Relaxed structures from a DFT study of these cases:
- Sn on Ga's site near the interface of amorphous Al2O3 on amorphous InGa3Zn2O8
- Sn on Ga's site with added H near the interface of amorphous Al2O3 on amorphous InGa3Zn2O8

They can include metastable forms and reference structures, such as a clean host or a free molecule. Learned potentials proposed many of the starting structures, and made any amorphous part.

A periodic cell (Al52Ga29In10O158SnZn20, net moment 1 μB), relaxed in r2SCAN:
270
Lattice="11 0 0 0 11 0 0 0 25.3497" pbc="T T T"
Ga 8.389 3.905 0.223
O 7.907 9.39 0.223
O 0.316 9.924 0.299
In 2.537 3.924 0.421
Zn 7.625 0.351 0.697
Zn 3.629 0.684 0.68
O 5.646 7.2 0.722
Ga 5.568 5.238 0.943
Ga 9.624 9.106 0.929
Ga 3.464 7.357 1.001
O 8.98 5.473 1.115
O 5.812 3.197 1.198
O 3.712 5.483 1.15
In 0.005 6.208 1.206
O 1.546 7.742 1.19
O 3 2.304 1.645
O 9.012 2.819 1.596
Zn 10.956 2.89 1.7
O 3.324 10.108 1.722
O 0.387 1.009 1.806
Zn 1.472 9.73 1.923
O 6.307 0.357 2.129
O 9.037 10.58 2.124
O 0.806 4.506 2.292
O 9.904 7.8 2.31
Ga 6.062 2.088 2.603
Zn 8.339 6.388 2.739
O 6.046 5.5 2.774
O 3.977 7.831 2.762
O 7.308 8.003 3.04
Ga 10.306 0.398 3.213
Zn 8.725 3.616 3.288
Ga 5.673 7.286 3.277
Ga 2.821 2.015 3.423
Ga 3.905 9.877 3.442
In 7.339 10.022 3.408
O 0.411 9.845 3.618
O 4.652 2.535 3.822
O 7.292 2.428 3.935
Zn 4.79 4.562 3.855
O 1.018 6.771 3.874
Ga 10.743 8.086 3.941
Ga 1.295 4.866 4.035
O 2.89 0.355 4.107
O 9.98 1.901 4.32
O 8.74 5.215 4.27
Zn 2.861 7.185 4.331
O 5.496 9.823 4.347
O 1.766 2.997 4.514
O 3.145 5.249 4.644
O 8.697 10.689 4.89
O 3.098 8.941 5.041
O 5.286 7.247 5.117
Zn 1.699 10.301 5.144
Ga 8.276 1.513 5.27
Ga 5.455 2.414 5.534
O 5.874 4.232 5.587
O 9.991 7.955 5.58
O 0.517 4.75 5.77
Zn 10.621 3.012 5.862
Ga 4.845 8.92 5.956
O 6.615 1.133 6.097
In 7.777 4.992 6.137
Zn 4.789 5.885 6.309
In 2.421 3.875 6.457
O 8.685 2.898 6.559
Zn 10.736 6.353 6.58
In 9.022 9.48 6.613
O 3.987 2.434 6.674
O 0.621 10.294 6.665
O 4.646 10.514 6.999
O 6.968 9.063 7.056
O 0.912 2.534 7.378
O 9.16 5.717 7.426
Ga 6.458 10.845 7.505
Zn 1.463 0.67 7.645
O 3.6 5.134 7.645
O 6.293 5.936 7.602
O 1.225 7.11 7.562
O 4.275 8.069 7.7
O 8.457 0.241 7.939
Ga 0.732 8.813 7.887
Ga 4.361 1.895 8.379
O 9.992 9.128 8.451
In 7.962 2.338 8.595
Zn 2.88 6.811 8.581
Ga 3.88 9.79 8.579
O 6.071 1.306 8.73
In 6.207 7.783 8.716
O 3.07 0.7 8.799
Ga 5.282 4.847 8.843
O 2.089 9.379 8.955
Ga 0.286 2.721 9.142
Zn 8.876 5.311 9.236
O 7.009 4.167 9.428
O 0.173 0.817 9.467
O 9.611 3.291 9.539
O 5.585 9.75 9.514
Ga 9.549 10.711 9.507
O 4.352 3.312 9.564
O 1.502 3.931 9.832
O 4.692 6.358 9.81
O 7.579 7.063 10.141
Zn 1.835 10.983 10.254
O 8.255 0.937 10.443
Zn 6.315 0.285 10.529
O 10.081 6.3 10.46
Ga 2.985 3.287 10.789
O 2.208 6.874 10.826
Ga 9.072 7.731 10.997
O 9.765 9.477 10.974
In 0.689 5.332 11.238
Zn 7.037 5.305 11.168
O 3.016 9.855 11.278
O 2.441 1.656 11.43
Ga 4.016 6.34 11.552
In 9.236 2.346 11.698
O 3.354 4.582 12.039
Ga 2.224 8.403 11.975
O 5.397 1.034 12.062
O 0.018 3.354 12.141
O 8.281 4.21 12.131
O 5.736 6.065 12.374
Zn 3.717 0.219 12.456
O 10.504 0.625 12.494
Ga 1.124 1.464 12.758
O 8.643 8.078 12.819
Ga 10.166 9.734 12.8
O 3.602 7.591 12.971
O 0.661 8.439 13.035
Sn 6.637 8.317 13.234
O 0.517 5.619 13.305
Zn 4.74 4.529 13.386
O 2.083 0.016 13.521
Ga 6.353 1.613 13.505
O 8.238 1.791 13.648
O 6.236 3.463 13.768
Al 7.929 4.111 13.843
Al 0.168 3.988 13.908
O 6.647 10.256 13.913
O 1.274 2.617 14.114
Al 0.684 7.075 14.244
O 9.533 3.91 14.639
O 9.761 10.113 14.57
O 7.557 5.646 14.766
Al 3.773 7.489 14.803
Ga 9.371 0.913 14.91
O 4.282 5.68 14.969
O 5.824 7.638 15.056
O 3.443 9.275 15.146
O 5.554 1.371 15.23
O 2.131 6.757 15.163
Al 2.104 10.461 15.164
O 10.376 7.283 15.371
Al 6.469 10.884 15.531
O 3.28 3.414 15.587
Al 5.93 5.823 15.648
O 0.827 4.267 15.821
Al 2.601 5.09 15.787
Al 8.808 6.516 15.77
Al 1.631 2.515 15.855
Al 10.037 8.993 15.998
O 2.376 0.922 16.096
O 10.545 1.857 16.054
O 8.338 8.245 16.11
O 0.778 9.63 16.056
O 8.063 0.316 16.153
Al 4.807 2.748 16.182
Al 9.897 3.566 16.43
O 5.875 4.169 16.5
O 5.764 9.754 16.618
Al 6.699 8.234 16.784
Al 4.107 9.292 16.8
O 9.061 5.18 16.941
O 8.164 2.869 17.033
O 4.116 7.569 16.998
O 6.792 6.41 17.175
Al 7.393 4.42 17.391
O 2.641 5.291 17.554
Al 8.04 1.247 17.651
O 4.414 1.98 17.703
O 2.995 10.179 17.707
O 1.657 2.577 17.788
Al 1.247 9.628 17.793
Al 2.802 1.024 17.94
Al 2.941 6.931 18.143
O 10.3 9.136 18.116
O 10.442 3.496 18.228
O 1.508 7.954 18.241
O 6.597 0.609 18.408
Al 1.313 4.338 18.361
Al 0.041 1.812 18.522
O 6.98 8.541 18.518
O 1.007 0.221 18.587
O 9.468 0.854 18.591
O 0.247 5.741 18.61
Al 9.591 5.071 18.972
Al 7.372 6.838 18.972
Al 10.873 7.446 18.973
O 7.618 4.806 19.104
O 9.12 6.876 19.091
Al 5.218 1.565 19.255
Al 9.578 10.257 19.378
Al 6.478 10.048 19.459
O 4.813 9.351 19.649
O 3.487 0.944 19.703
O 3.567 6.783 19.767
O 2.013 4.25 20.078
O 6.066 6.444 20.109
O 0.596 1.913 20.245
O 6.086 2.908 20.152
O 8.083 10.119 20.261
Al 1.109 0.17 20.483
Al 6.249 4.701 20.546
Al 5.008 7.833 20.633
O 2.211 9.747 20.605
O 5.787 0.457 20.679
O 9.896 4.716 20.693
O 0.295 7.507 20.696
Al 3.889 10.471 20.701
Al 3.055 5.502 20.838
O 10.573 10.324 20.793
Al 1.43 3.032 21.252
O 4.484 4.606 21.397
Al 6.683 1.805 21.508
Al 1.837 8.164 21.548
Al 0.159 5.833 21.559
O 6.369 8.625 21.571
O 1.916 6.261 21.942
O 3.707 8.201 21.885
Al 7.731 9.593 21.919
O 8.366 2.353 21.966
O 7.3 4.891 22.039
Al 8.975 4.207 22.146
O 1.122 0.433 22.282
O 2.806 2.456 22.267
O 0.537 3.988 22.398
O 4.01 10.92 22.512
Al 10.749 10.201 22.609
Al 4.243 3.405 22.676
O 9.219 9.074 22.736
O 9.898 6.038 22.795
O 7.222 0.127 22.863
O 5.735 2.474 22.856
Al 2.592 0.835 23.064
O 0.942 8.855 23.05
Al 6.686 5.785 23.449
O 5.112 6.405 23.422
Al 8.574 1.4 23.473
Al 4.325 7.926 23.487
Al 5.486 10.821 23.533
Al 9.359 7.488 23.559
O 10.059 0.497 23.896
O 9.35 3.743 23.931
O 7.685 7.134 24.041
Al 0.114 3.976 24.07
O 5.506 9.155 24.137
O 4.134 3.518 24.431
O 2.999 8.043 24.64
O 2.173 0.569 24.716
Al 5.782 2.612 24.772
O 6.725 4.595 24.823
Al 1.174 8.424 24.794
O 5.188 0.887 24.897
O 7.609 1.943 24.867
O 1.002 5.187 24.973
O 10.382 7.732 24.988
O 0.58 2.615 25.101
Al 6.692 8.215 25.078
Al 0.473 0.775 25.266

A periodic cell (Al52Ga29In10O158SnZn20, charge +1), relaxed in HSE06:
270
Lattice="11 0 0 0 11 0 0 0 25.3497" pbc="T T T"
Ga 8.361 3.936 0.217
O 7.859 9.368 0.21
O 0.267 9.899 0.267
In 2.524 3.902 0.403
Zn 7.524 0.308 0.697
Zn 3.575 0.686 0.668
O 5.593 7.197 0.671
Ga 5.535 5.245 0.943
Ga 9.575 9.087 0.915
Ga 3.44 7.34 0.974
O 3.68 5.47 1.114
O 8.941 5.492 1.132
O 5.786 3.192 1.194
In 10.972 6.192 1.224
O 1.51 7.717 1.165
O 8.978 2.86 1.593
O 0.336 0.993 1.726
O 2.964 2.308 1.669
Zn 10.928 2.881 1.651
O 3.277 10.122 1.737
Zn 1.433 9.695 1.875
O 8.972 10.542 2.135
O 6.277 0.365 2.197
O 0.737 4.487 2.333
O 9.87 7.801 2.313
Ga 6.043 2.11 2.615
Zn 8.296 6.424 2.749
O 3.931 7.821 2.746
O 5.985 5.53 2.775
Ga 10.281 0.39 3.121
O 7.241 8.012 3.084
Zn 8.68 3.687 3.264
Ga 5.61 7.303 3.325
Ga 3.849 9.89 3.446
Ga 2.826 2.031 3.453
In 7.283 10.016 3.467
O 0.37 9.848 3.58
O 7.276 2.467 3.942
O 4.65 2.564 3.855
Zn 4.772 4.599 3.903
O 0.94 6.74 3.886
Ga 10.704 8.092 3.945
O 2.874 0.369 4.134
Ga 1.255 4.831 4.067
O 10.004 1.838 4.277
O 8.695 5.254 4.29
Zn 2.794 7.146 4.279
O 5.415 9.754 4.383
O 1.756 2.967 4.572
O 3.096 5.222 4.665
O 2.951 8.922 5.006
O 8.61 10.685 4.951
Zn 1.595 10.345 5.096
Ga 8.307 1.532 5.203
O 5.141 7.22 5.15
Ga 5.48 2.478 5.555
O 5.901 4.284 5.623
O 10.037 8.045 5.626
Zn 10.716 2.913 5.846
O 0.521 4.711 5.813
Ga 4.601 8.848 5.953
O 6.643 1.182 6.118
In 7.812 4.988 6.183
Zn 4.809 5.879 6.435
O 8.76 2.871 6.494
In 2.448 3.892 6.503
Zn 10.752 6.358 6.556
O 4.048 2.461 6.735
In 9.112 9.585 6.697
O 0.61 10.319 6.703
O 4.53 10.436 6.978
O 7.096 9.195 7.231
O 0.977 2.498 7.446
O 9.182 5.759 7.446
Ga 6.295 10.83 7.355
O 1.314 7.077 7.485
Zn 1.541 0.634 7.733
O 6.32 6.016 7.674
O 3.622 5.105 7.751
O 4.226 8.037 7.777
Ga 0.868 8.777 7.777
O 8.89 0.276 8.079
Ga 4.443 1.931 8.441
In 8.046 2.211 8.47
O 10.122 8.865 8.466
O 6.125 1.168 8.692
Zn 2.849 6.705 8.703
Ga 3.871 9.775 8.656
In 6.187 7.843 8.763
O 3.155 0.736 8.876
O 2.058 9.497 8.931
Ga 5.466 4.837 8.954
O 7.143 3.987 9.073
Ga 0.394 2.74 9.213
Zn 8.839 5.067 9.172
O 9.671 3.21 9.535
O 5.472 9.705 9.633
O 0.283 0.89 9.71
O 4.495 3.306 9.651
Ga 9.627 10.961 9.776
O 1.594 3.965 9.889
Ga 9.514 7.937 9.914
O 4.906 6.296 10.001
O 7.771 7.452 10.016
Zn 1.936 0.021 10.349
O 9.995 6.229 10.397
Zn 6.298 0.252 10.548
O 8.234 1.004 10.566
O 2.066 6.897 10.652
Ga 3.091 3.358 10.833
O 9.889 9.504 10.976
In 0.685 5.395 11.221
O 2.994 9.794 11.357
O 2.467 1.753 11.519
Zn 7.946 6.247 11.605
In 9.163 2.574 11.684
Ga 4.51 6.322 11.789
Ga 2.251 8.255 11.906
O 5.362 0.996 12.101
O 10.964 3.539 12.106
O 8.188 4.42 12.143
O 3.612 4.647 12.064
O 6.195 6.837 12.43
Zn 3.676 0.181 12.514
O 10.314 1.017 12.818
Ga 1.082 1.55 12.79
Ga 10.019 9.204 12.82
O 8.718 7.825 12.893
O 3.582 7.451 12.973
O 0.71 8.352 13.049
O 0.595 5.67 13.319
Ga 6.217 1.847 13.442
O 1.986 0.074 13.517
O 8.059 2.088 13.64
O 6.015 3.655 13.736
Sn 6.955 8.168 13.692
Zn 4.12 4.099 13.8
Al 7.828 4.103 13.836
Al 0.137 4.07 13.876
O 6.626 10.072 13.853
O 1.374 2.804 14.043
Al 0.685 7.074 14.32
O 9.694 10.014 14.442
Ga 9.454 0.941 14.585
O 9.509 4.055 14.628
O 7.484 5.671 14.775
Al 3.731 7.483 14.822
O 4.205 5.686 15.041
O 3.395 9.28 15.106
Al 2.047 10.476 15.143
O 5.544 1.357 15.155
O 5.711 7.586 15.153
O 2.1 6.798 15.271
O 10.329 7.293 15.409
Al 6.502 10.866 15.415
O 3.323 3.421 15.533
Al 5.865 5.751 15.681
Al 1.502 2.509 15.818
Al 8.783 6.461 15.775
O 10.561 1.916 15.86
O 0.842 4.297 15.864
Al 2.542 5.122 15.869
O 8.176 8.208 15.935
O 8.109 0.354 15.962
Al 9.967 9.02 15.971
O 0.706 9.663 16.015
O 2.329 0.957 16.05
Al 4.819 2.687 16.196
Al 9.841 3.548 16.398
O 5.861 4.112 16.517
O 5.757 9.775 16.542
Al 6.572 8.186 16.815
Al 4.089 9.34 16.759
O 8.151 2.854 16.989
O 9.018 5.16 16.955
O 4.106 7.632 17.052
O 6.74 6.363 17.199
Al 7.372 4.387 17.416
Al 8.043 1.198 17.525
O 2.641 5.299 17.61
O 2.933 10.199 17.632
O 4.389 1.934 17.682
Al 1.195 9.633 17.745
O 1.626 2.572 17.767
Al 2.761 1.025 17.918
O 10.221 9.127 18.032
O 10.41 3.474 18.198
Al 2.912 6.97 18.161
O 1.456 7.968 18.219
O 6.614 0.588 18.349
Al 1.277 4.333 18.355
O 9.466 0.837 18.49
Al 0.02 1.813 18.542
O 6.953 8.515 18.502
O 0.971 0.212 18.571
O 0.207 5.729 18.576
Al 9.561 5.056 18.965
Al 7.339 6.808 18.979
Al 10.837 7.428 18.95
O 7.597 4.785 19.117
O 9.087 6.863 19.067
Al 5.22 1.526 19.227
Al 9.563 10.265 19.326
Al 6.459 10.018 19.474
O 4.769 9.348 19.595
O 3.468 0.921 19.671
O 3.528 6.79 19.78
O 6.052 2.889 20.137
O 1.964 4.251 20.076
O 6.027 6.423 20.107
O 0.576 1.899 20.244
O 8.085 10.136 20.22
Al 1.088 0.149 20.465
O 5.785 0.442 20.636
Al 6.208 4.679 20.553
Al 4.973 7.834 20.602
O 2.183 9.731 20.58
O 9.876 4.702 20.68
O 0.277 7.483 20.665
O 10.553 10.303 20.747
Al 3.856 10.45 20.673
Al 3.024 5.491 20.837
Al 1.394 3.031 21.251
O 4.445 4.578 21.39
O 6.358 8.676 21.448
Al 6.665 1.793 21.491
Al 0.136 5.822 21.546
Al 1.811 8.15 21.527
O 1.89 6.26 21.936
O 3.687 8.222 21.863
Al 7.72 9.607 21.876
O 8.338 2.355 21.966
O 7.265 4.875 22.035
Al 8.949 4.213 22.143
O 1.092 0.403 22.258
O 2.763 2.442 22.257
O 0.506 3.993 22.393
O 3.99 10.93 22.476
Al 10.718 10.181 22.576
Al 4.214 3.368 22.662
O 9.188 9.064 22.704
O 7.196 0.125 22.828
O 5.702 2.434 22.844
O 9.863 6.034 22.767
Al 2.559 0.815 23.037
O 0.899 8.829 23.025
Al 6.648 5.775 23.438
O 5.088 6.418 23.367
Al 8.537 1.389 23.464
Al 9.328 7.481 23.536
Al 4.284 7.926 23.468
Al 5.459 10.83 23.502
O 10.029 0.484 23.857
O 9.319 3.758 23.933
O 7.651 7.13 24.003
Al 0.084 3.969 24.065
O 5.485 9.152 24.076
O 4.109 3.481 24.417
O 2.963 8.04 24.625
O 2.143 0.549 24.687
Al 5.76 2.587 24.771
O 6.691 4.602 24.825
Al 1.125 8.398 24.771
O 5.17 0.857 24.903
O 7.577 1.913 24.863
O 0.965 5.152 25.005
O 10.338 7.71 24.976
Al 6.649 8.204 25.034
O 0.561 2.596 25.061
Al 0.435 0.755 25.213

A periodic cell (Al52Ga29In10O158SnZn20, net moment 1 μB), relaxed in HSE06:
270
Lattice="11 0 0 0 11 0 0 0 25.3497" pbc="T T T"
Ga 8.379 3.942 0.219
O 7.875 9.37 0.216
O 0.286 9.909 0.27
In 2.536 3.904 0.4
Zn 7.548 0.314 0.692
Zn 3.603 0.688 0.665
O 5.623 7.197 0.705
Ga 5.548 5.243 0.937
Ga 9.591 9.088 0.919
Ga 3.447 7.339 0.97
O 3.693 5.472 1.112
O 8.958 5.494 1.142
O 5.799 3.188 1.192
In 10.985 6.197 1.226
O 1.52 7.724 1.167
O 8.985 2.862 1.597
O 0.348 1.002 1.732
O 2.979 2.309 1.664
Zn 10.932 2.888 1.651
O 3.285 10.132 1.737
Zn 1.443 9.699 1.882
O 8.986 10.546 2.136
O 6.286 0.352 2.178
O 0.753 4.487 2.325
O 9.88 7.802 2.317
Ga 6.048 2.095 2.606
O 3.936 7.824 2.736
O 5.993 5.513 2.773
Zn 8.311 6.41 2.768
Ga 10.293 0.39 3.127
O 7.255 8.001 3.091
Zn 8.679 3.661 3.283
Ga 5.618 7.291 3.295
Ga 2.827 2.019 3.445
Ga 3.85 9.886 3.447
In 7.29 10.008 3.459
O 0.375 9.844 3.585
O 4.654 2.537 3.846
O 7.278 2.431 3.939
Zn 4.779 4.575 3.894
O 0.952 6.736 3.875
Ga 10.713 8.085 3.952
O 2.861 0.36 4.133
Ga 1.264 4.827 4.062
O 9.998 1.83 4.284
O 8.685 5.23 4.306
Zn 2.809 7.138 4.271
O 5.421 9.759 4.373
O 1.76 2.961 4.557
O 3.104 5.213 4.646
O 2.958 8.916 4.997
O 8.614 10.662 4.952
O 5.14 7.213 5.121
Zn 1.599 10.33 5.115
Ga 8.299 1.503 5.217
Ga 5.474 2.444 5.554
O 5.896 4.25 5.611
O 10.027 8.009 5.623
O 0.517 4.698 5.8
Zn 10.681 2.919 5.859
Ga 4.617 8.842 5.943
O 6.636 1.151 6.123
In 7.793 4.969 6.206
Zn 4.793 5.864 6.392
O 8.743 2.844 6.503
In 2.431 3.851 6.494
Zn 10.737 6.326 6.581
O 4.032 2.427 6.718
In 9.097 9.549 6.698
O 0.577 10.272 6.699
O 4.531 10.43 6.967
O 7.076 9.157 7.216
O 0.943 2.476 7.432
Ga 6.297 10.803 7.381
O 9.177 5.71 7.467
O 1.313 7.039 7.494
O 6.298 6.002 7.637
O 3.621 5.069 7.706
O 4.213 8.029 7.74
Zn 1.465 0.602 7.751
Ga 0.84 8.732 7.79
O 8.83 0.238 8.085
Ga 4.413 1.899 8.429
In 8.018 2.201 8.491
O 10.088 8.806 8.459
Ga 3.844 9.761 8.631
O 6.098 1.153 8.698
Zn 2.876 6.678 8.695
In 6.159 7.809 8.756
O 3.12 0.707 8.851
Ga 5.418 4.814 8.913
O 2.034 9.47 8.925
O 7.099 3.981 9.042
Ga 0.353 2.733 9.203
Zn 8.778 5.093 9.227
O 9.635 3.203 9.535
O 4.455 3.28 9.63
O 5.458 9.687 9.6
O 0.241 0.862 9.664
O 1.583 3.942 9.841
Ga 9.574 10.945 9.787
O 4.797 6.28 9.918
Ga 9.461 7.902 9.925
O 7.735 7.326 10.002
Zn 1.903 0.016 10.34
O 10.023 6.224 10.389
Zn 6.252 0.24 10.561
O 8.2 1.007 10.566
O 2.125 6.864 10.668
Ga 3.056 3.314 10.82
O 9.8 9.479 10.967
In 0.703 5.378 11.194
O 2.962 9.794 11.339
O 2.42 1.716 11.489
In 9.16 2.562 11.701
Zn 7.849 6.233 11.735
Ga 4.359 6.276 11.721
Ga 2.205 8.268 11.899
O 5.305 1.011 12.078
O 10.987 3.523 12.065
O 3.52 4.601 12.059
O 8.21 4.394 12.162
O 6.039 6.592 12.432
Zn 3.652 0.166 12.513
O 10.311 1.035 12.806
Ga 1.074 1.538 12.798
Ga 9.874 9.131 12.825
O 8.46 7.904 12.892
O 3.535 7.473 12.962
O 0.628 8.322 12.978
Sn 6.511 8.478 13.225
O 0.635 5.643 13.288
O 1.976 0.066 13.527
Ga 6.251 1.668 13.495
O 8.085 2.062 13.675
O 6.035 3.532 13.71
Al 0.141 4.054 13.828
Zn 4.216 4.105 13.768
Al 7.821 4.036 13.852
O 6.707 10.426 13.906
O 1.371 2.797 14.046
Al 0.71 7.059 14.262
O 9.725 10.033 14.42
Ga 9.467 0.948 14.6
O 9.545 4.019 14.604
O 7.517 5.589 14.797
Al 3.75 7.501 14.817
O 4.238 5.718 14.998
O 5.79 7.679 15.051
O 3.399 9.308 15.088
O 2.109 6.805 15.244
Al 2.044 10.493 15.161
O 5.566 1.419 15.273
O 10.338 7.305 15.297
O 3.328 3.455 15.521
Al 5.907 5.831 15.604
Al 6.552 10.971 15.55
Al 8.781 6.516 15.723
Al 1.514 2.526 15.823
Al 2.565 5.136 15.845
O 10.591 1.923 15.892
O 0.853 4.307 15.892
Al 9.983 9.021 15.913
O 8.194 0.375 16.048
O 0.705 9.68 16.045
O 2.345 0.974 16.061
O 8.321 8.249 16.098
Al 4.829 2.766 16.222
Al 9.895 3.599 16.381
O 5.861 4.189 16.51
O 5.769 9.804 16.557
Al 6.66 8.245 16.737
Al 4.103 9.354 16.732
O 9.072 5.222 16.931
O 8.184 2.917 16.976
O 4.099 7.64 16.984
O 6.768 6.426 17.149
Al 7.402 4.468 17.348
Al 8.107 1.281 17.558
O 2.661 5.321 17.592
O 2.962 10.211 17.639
O 4.386 2.009 17.712
O 1.647 2.595 17.778
Al 1.204 9.65 17.779
Al 2.78 1.048 17.924
Al 2.943 6.986 18.139
O 10.304 9.158 18.147
O 10.437 3.512 18.201
O 1.496 7.982 18.228
O 6.638 0.653 18.323
Al 1.287 4.367 18.331
O 6.948 8.564 18.471
O 1.01 0.247 18.589
O 9.489 0.885 18.564
Al 0.052 1.849 18.551
O 0.231 5.768 18.602
Al 9.573 5.1 18.948
Al 7.358 6.865 18.93
Al 10.854 7.475 18.962
O 7.609 4.829 19.071
O 9.101 6.9 19.083
Al 5.234 1.584 19.23
Al 6.485 10.089 19.392
Al 9.578 10.289 19.366
O 4.828 9.383 19.644
O 3.5 0.943 19.682
O 3.569 6.819 19.761
O 6.078 2.941 20.135
O 1.992 4.276 20.062
O 6.068 6.47 20.089
O 8.074 10.11 20.223
O 0.602 1.929 20.259
Al 1.101 0.181 20.483
Al 6.253 4.73 20.519
O 5.838 0.495 20.622
Al 5.015 7.86 20.624
O 2.198 9.757 20.591
O 9.883 4.728 20.672
O 0.286 7.525 20.682
Al 3.872 10.475 20.676
Al 3.049 5.522 20.811
O 10.553 10.361 20.791
Al 1.426 3.068 21.245
O 4.472 4.624 21.385
Al 6.684 1.847 21.481
Al 0.146 5.851 21.524
Al 1.826 8.17 21.53
O 6.354 8.627 21.594
O 1.905 6.274 21.915
O 3.696 8.222 21.871
Al 7.719 9.597 21.884
O 8.358 2.37 21.975
O 7.288 4.901 22.027
Al 8.976 4.242 22.143
O 1.123 0.423 22.278
O 2.794 2.474 22.257
O 0.518 4.01 22.389
O 4.021 10.95 22.474
Al 10.736 10.2 22.595
Al 4.24 3.413 22.657
O 9.203 9.077 22.713
O 7.215 0.119 22.847
O 5.727 2.475 22.842
O 9.883 6.053 22.762
Al 2.592 0.846 23.041
O 0.919 8.847 23.035
Al 6.667 5.786 23.438
O 5.1 6.418 23.421
Al 8.543 1.379 23.459
Al 9.341 7.494 23.537
Al 4.306 7.936 23.471
Al 5.484 10.824 23.508
O 10.045 0.496 23.869
O 9.337 3.792 23.939
O 7.672 7.129 24.025
Al 0.102 3.986 24.061
O 5.476 9.164 24.133
O 4.125 3.501 24.416
O 2.976 8.039 24.626
O 2.167 0.572 24.691
Al 5.78 2.602 24.762
O 6.708 4.602 24.824
Al 1.14 8.405 24.774
O 5.185 0.875 24.89
O 7.598 1.921 24.861
O 0.985 5.166 25.004
O 10.354 7.719 24.98
Al 6.662 8.203 25.049
O 0.574 2.61 25.063
Al 0.456 0.767 25.215
